Relaxed structures: Cu3Au(111) on LiTaO3(10−10) (lithium niobate structure)

The metal film is strained to fit the substrate, and the learned potential PET-MAD placed it. DFT then relaxed the substrate's upper half and the film's two nearest planes, with the rest of the film rigid.

The substrate's slab alone (24 Li, 72 O and 24 Ta atoms), relaxed in r2SCAN+rVV10:
120
Lattice="-1.7823 4.7951 0 -25.8014 -9.5902 0 0 0 28.1932" pbc="T T F"
O -19.264 -6.69 5.5
O -27.188 -5.12 5.5
O -6.363 -1.895 5.5
O -14.288 -0.325 5.5
Li -17.438 -6.438 6.149
Li -25.642 -4.116 6.149
Li -4.537 -1.643 6.149
Li -12.741 0.679 6.149
O -23.817 -7.052 6.429
O -17.973 -3.023 6.428
O -10.917 -2.257 6.429
O -5.072 1.772 6.428
O -22.327 -4.629 6.499
O -15.262 -3.885 6.499
O -9.426 0.166 6.499
O -2.361 0.91 6.499
Ta -13.714 -4.887 6.781
Ta -21.809 -2.86 6.781
Ta -0.813 -0.091 6.781
Ta -8.908 1.935 6.781
Ta -23.27 -5.986 7.727
Ta -16.862 -3.474 7.727
Ta -10.369 -1.19 7.727
Ta -3.961 1.321 7.727
O -21.309 -6.739 7.792
O -8.408 -1.944 7.792
O -15.869 -1.622 7.793
O -2.968 3.173 7.793
O -25.638 -8.656 8.012
O -17.191 -5.362 7.999
O -24.752 -4.771 8
O -12.737 -3.861 8.012
O -20.4 -2.998 8.011
O -4.291 -0.567 7.999
O -11.852 0.025 8
O -7.499 1.798 8.011
Li -20.484 -4.957 8.21
Li -14.081 -2.434 8.211
Li -7.583 -0.162 8.21
Li -1.18 2.362 8.211
O -23.642 -7.16 9.244
O -17.911 -2.828 9.244
O -10.741 -2.365 9.244
O -5.011 1.967 9.244
O -22.039 -4.769 9.415
O -15.135 -3.591 9.415
O -9.138 0.026 9.415
O -2.234 1.204 9.415
Ta -24.331 -9.044 9.463
Li -21.536 -8.005 9.463
Ta -17.88 -6.646 9.463
Li -15.085 -5.607 9.463
Ta -11.43 -4.249 9.463
Li -8.635 -3.21 9.463
Ta -4.98 -1.851 9.463
Li -2.185 -0.812 9.463
O -26.43 -6.122 9.662
O -19.344 -5.434 9.662
O -13.529 -1.327 9.662
O -6.443 -0.639 9.662
O -25.61 -8.382 10.748
Li -24.521 -6.351 10.656
Li -18.048 -4.014 10.656
O -12.709 -3.587 10.748
O -20.199 -3.187 10.748
Li -11.622 -1.556 10.656
Li -5.148 0.781 10.656
O -7.297 1.607 10.747
O -16.884 -5.58 10.821
O -24.663 -4.406 10.822
O -3.984 -0.785 10.822
O -11.762 0.39 10.822
Ta -20.958 -5.06 10.88
Ta -14.508 -2.665 10.881
Ta -8.058 -0.264 10.881
Ta -1.607 2.131 10.88
O -21.354 -6.944 11.056
O -8.453 -2.149 11.056
O -16.037 -1.496 11.056
O -3.137 3.299 11.057
O -26.542 -6.152 12.33
O -19.448 -5.485 12.33
O -22.103 -4.428 12.344
O -14.96 -3.891 12.344
O -13.641 -1.356 12.329
O -6.547 -0.691 12.329
O -9.202 0.368 12.345
O -2.06 0.904 12.345
O -23.772 -7.165 12.43
O -18.012 -2.909 12.429
O -10.871 -2.369 12.429
O -5.111 1.885 12.428
Ta -22.026 -8.166 12.496
Ta -9.125 -3.37 12.496
Ta -17.345 -1.01 12.497
Ta -4.445 3.785 12.496
Li -13.091 -4.655 13.169
Li -21.189 -2.629 13.179
Li -0.192 0.139 13.173
Li -8.285 2.164 13.191
Ta -25.126 -6.438 13.455
Ta -18.563 -4.343 13.456
Ta -12.224 -1.642 13.455
Ta -5.664 0.452 13.454
O -21.277 -7.085 13.757
O -8.379 -2.289 13.76
O -16.071 -1.341 13.757
O -3.172 3.455 13.758
O -16.98 -5.301 13.858
O -24.553 -4.679 13.858
O -4.082 -0.507 13.858
O -11.653 0.117 13.857
Li -21.347 -5.227 14.064
Li -14.908 -2.792 14.065
Li -8.448 -0.431 14.063
Li -2.01 2.005 14.065
O -25.873 -7.719 14.506
O -19.969 -3.857 14.502
O -12.973 -2.924 14.504
O -7.071 0.937 14.5

The substrate's slab alone (24 Li, 72 O and 24 Ta atoms), relaxed in r2SCAN+rVV10:
120
Lattice="-1.7823 4.7951 0 -25.8014 -9.5902 0 0 0 28.1932" pbc="T T F"
O -19.264 -6.69 5.5
O -27.188 -5.12 5.5
O -6.363 -1.895 5.5
O -14.288 -0.325 5.5
Li -17.438 -6.438 6.149
Li -25.642 -4.116 6.149
Li -4.537 -1.643 6.149
Li -12.741 0.679 6.149
O -23.817 -7.052 6.429
O -17.973 -3.023 6.428
O -10.917 -2.257 6.429
O -5.072 1.772 6.428
O -22.327 -4.629 6.499
O -15.262 -3.885 6.499
O -9.426 0.166 6.499
O -2.361 0.91 6.499
Ta -13.714 -4.887 6.781
Ta -21.809 -2.86 6.781
Ta -0.813 -0.091 6.781
Ta -8.908 1.935 6.781
Ta -23.27 -5.986 7.727
Ta -16.862 -3.474 7.727
Ta -10.369 -1.19 7.727
Ta -3.961 1.321 7.727
O -21.309 -6.739 7.792
O -8.408 -1.944 7.792
O -15.869 -1.622 7.793
O -2.968 3.173 7.793
O -25.638 -8.656 8.012
O -17.191 -5.362 7.999
O -24.752 -4.771 8
O -12.737 -3.861 8.012
O -20.4 -2.998 8.011
O -4.291 -0.567 7.999
O -11.852 0.025 8
O -7.499 1.798 8.011
Li -20.484 -4.957 8.21
Li -14.081 -2.434 8.211
Li -7.583 -0.162 8.21
Li -1.18 2.362 8.211
O -23.642 -7.16 9.244
O -17.911 -2.828 9.244
O -10.741 -2.365 9.244
O -5.011 1.967 9.244
O -22.039 -4.769 9.415
O -15.135 -3.591 9.415
O -9.138 0.026 9.415
O -2.234 1.204 9.415
Ta -24.331 -9.044 9.463
Li -21.536 -8.005 9.463
Ta -17.88 -6.646 9.463
Li -15.085 -5.607 9.463
Ta -11.43 -4.249 9.463
Li -8.635 -3.21 9.463
Ta -4.98 -1.851 9.463
Li -2.185 -0.812 9.463
O -26.43 -6.122 9.662
O -19.344 -5.434 9.662
O -13.529 -1.327 9.662
O -6.443 -0.639 9.662
Li -24.574 -6.365 10.706
Li -18.093 -4.034 10.702
Li -11.674 -1.57 10.706
Li -5.192 0.761 10.702
O -25.627 -8.427 10.765
O -16.887 -5.601 10.825
O -24.678 -4.392 10.825
O -12.726 -3.632 10.765
O -20.241 -3.164 10.765
O -3.986 -0.806 10.825
O -11.777 0.403 10.825
O -7.34 1.631 10.765
Ta -20.981 -5.07 10.891
Ta -14.531 -2.672 10.891
Ta -8.08 -0.275 10.891
Ta -1.63 2.123 10.891
O -21.296 -6.96 11.079
O -8.395 -2.165 11.079
O -16.002 -1.445 11.079
O -3.101 3.35 11.079
O -26.47 -6.214 12.306
O -19.436 -5.394 12.304
Li -13.065 -4.824 12.294
O -22.108 -4.421 12.329
O -14.964 -3.897 12.33
Li -21.279 -2.485 12.291
O -13.569 -1.419 12.306
O -6.535 -0.599 12.304
Li -0.165 -0.029 12.294
O -9.207 0.374 12.329
O -2.063 0.898 12.33
Li -8.379 2.31 12.291
O -18.118 -2.87 12.55
O -5.217 1.925 12.55
Ta -22.059 -8.165 12.56
O -23.834 -7.282 12.558
Ta -9.159 -3.37 12.56
O -10.933 -2.487 12.559
Ta -17.367 -1.033 12.56
Ta -4.467 3.762 12.56
Ta -25.139 -6.403 13.565
Ta -18.549 -4.382 13.561
Ta -12.238 -1.608 13.565
Ta -5.648 0.413 13.561
O -21.304 -7.028 13.729
O -8.403 -2.233 13.729
O -16.051 -1.393 13.729
O -3.15 3.402 13.729
O -16.917 -5.258 13.916
O -24.463 -4.68 13.915
O -4.016 -0.463 13.916
O -11.563 0.115 13.915
Li -21.325 -5.191 14.187
Li -14.871 -2.797 14.19
Li -8.424 -0.396 14.187
Li -1.97 1.998 14.19
O -25.937 -7.402 14.806
O -19.808 -4.133 14.797
O -13.037 -2.606 14.806
O -6.907 0.662 14.797

The strained film alone (24 Au and 72 Cu atoms), relaxed in r2SCAN+rVV10:
96
Lattice="-1.7823 4.7951 0 -25.8014 -9.5902 0 0 0 28.1932" pbc="T T F"
Au -22.992 -6.912 16.912
Au -14.392 -3.716 16.912
Au -19.583 -2.917 16.912
Au -5.791 -0.519 16.912
Au -10.983 0.28 16.912
Au -2.382 3.477 16.912
Cu -24.723 -8.89 16.99
Cu -20.403 -7.344 16.99
Cu -25.594 -6.544 16.99
Cu -16.122 -5.693 16.99
Cu -18.636 -5.293 16.992
Cu -21.314 -4.894 16.99
Cu -23.827 -4.494 16.992
Cu -11.802 -4.147 16.99
Cu -16.994 -3.348 16.99
Cu -7.522 -2.497 16.99
Cu -10.035 -2.096 16.992
Cu -12.713 -1.698 16.99
Cu -15.227 -1.297 16.992
Cu -3.202 -0.95 16.99
Cu -8.393 -0.151 16.99
Cu -1.435 1.1 16.992
Cu -4.113 1.499 16.99
Cu -6.626 1.9 16.992
Cu -21.789 -7.825 19.11
Cu -24.376 -7.426 19.103
Cu -17.486 -6.234 19.111
Au -20.08 -5.829 19.117
Cu -22.677 -5.435 19.111
Au -25.271 -5.03 19.117
Cu -13.188 -4.628 19.11
Cu -15.776 -4.229 19.103
Cu -18.38 -3.829 19.11
Cu -20.967 -3.43 19.103
Cu -8.886 -3.037 19.111
Au -11.479 -2.632 19.117
Cu -14.077 -2.238 19.111
Au -16.671 -1.833 19.117
Cu -4.588 -1.431 19.11
Cu -7.176 -1.033 19.103
Cu -9.779 -0.632 19.11
Cu -12.367 -0.234 19.103
Cu -0.285 0.16 19.111
Au -2.879 0.565 19.117
Cu -5.476 0.959 19.111
Au -8.07 1.364 19.117
Cu -1.179 2.565 19.11
Cu -3.766 2.963 19.103
Cu -23.178 -8.344 21.261
Au -25.774 -7.944 21.261
Cu -18.878 -6.746 21.261
Cu -21.474 -6.346 21.261
Cu -24.07 -5.946 21.261
Cu -26.665 -5.547 21.261
Cu -14.578 -5.147 21.261
Au -17.174 -4.748 21.261
Cu -19.769 -4.348 21.261
Au -22.365 -3.949 21.261
Cu -10.278 -3.549 21.261
Cu -12.873 -3.149 21.261
Cu -15.469 -2.75 21.261
Cu -18.065 -2.35 21.261
Cu -5.978 -1.951 21.261
Au -8.573 -1.551 21.261
Cu -11.169 -1.151 21.261
Au -13.765 -0.752 21.261
Cu -1.677 -0.352 21.261
Cu -4.273 0.047 21.261
Cu -6.869 0.447 21.261
Cu -9.464 0.847 21.261
Cu -2.568 2.045 21.261
Au -5.164 2.445 21.261
Cu -24.612 -8.877 23.407
Cu -20.312 -7.278 23.407
Au -22.907 -6.879 23.407
Cu -25.503 -6.479 23.407
Cu -16.011 -5.68 23.407
Cu -18.607 -5.28 23.407
Cu -21.203 -4.881 23.407
Cu -23.799 -4.481 23.407
Cu -11.711 -4.082 23.407
Au -14.307 -3.682 23.407
Cu -16.903 -3.282 23.407
Au -19.498 -2.883 23.407
Cu -7.411 -2.483 23.407
Cu -10.007 -2.084 23.407
Cu -12.602 -1.684 23.407
Cu -15.198 -1.285 23.407
Cu -3.111 -0.885 23.407
Au -5.706 -0.485 23.407
Cu -8.302 -0.086 23.407
Au -10.898 0.314 23.407
Cu -1.406 1.113 23.407
Cu -4.002 1.513 23.407
Cu -6.598 1.912 23.407
Au -2.297 3.511 23.407
